Relaxed structures from a DFT study of gaseous H2O2; name: hydrogen peroxide

They can include metastable forms and fragments. An ion may have rearranged or come apart. Learned potentials proposed many of the starting structures.

The cation of the molecule with SMILES OO (2 H and 2 O atoms, charge +1, doublet), relaxed in ωB97X-D3(BJ):
4
pbc="F F F"
O -0.629 0.078 0.132
O 0.629 -0.078 -0.132
H -1.077 0.087 -0.757
H 1.077 -0.087 0.757

The anion of the molecule with SMILES OO (2 H and 2 O atoms, charge -1, doublet), relaxed in ωB97X-D3(BJ):
4
pbc="F F F"
O -0.246 0.439 0.729
O 1.019 -0.528 -1.22
H -1.107 0.04 0.583
H 0.334 0.048 -0.092
